Relaxed crystal structures

Ba2GdCu3O7 (Pmmm), relaxed in r2SCAN+U:
{"group": "Pmmm", "cell": {"a": 3.851, "b": 3.89, "c": 11.687}, "sites": [["Ba", "2q", 0, 0, 0.3166], ["Gd", "1a", 0, 0, 0], ["Cu", "1h", 0.5, 0.5, 0.5], ["Cu", "2t", 0.5, 0.5, 0.1464], ["O", "1d", 0.5, 0, 0.5], ["O", "2r", 0, 0.5, 0.1249], ["O", "2s", 0.5, 0, 0.1247], ["O", "2t", 0.5, 0.5, 0.3426]]}
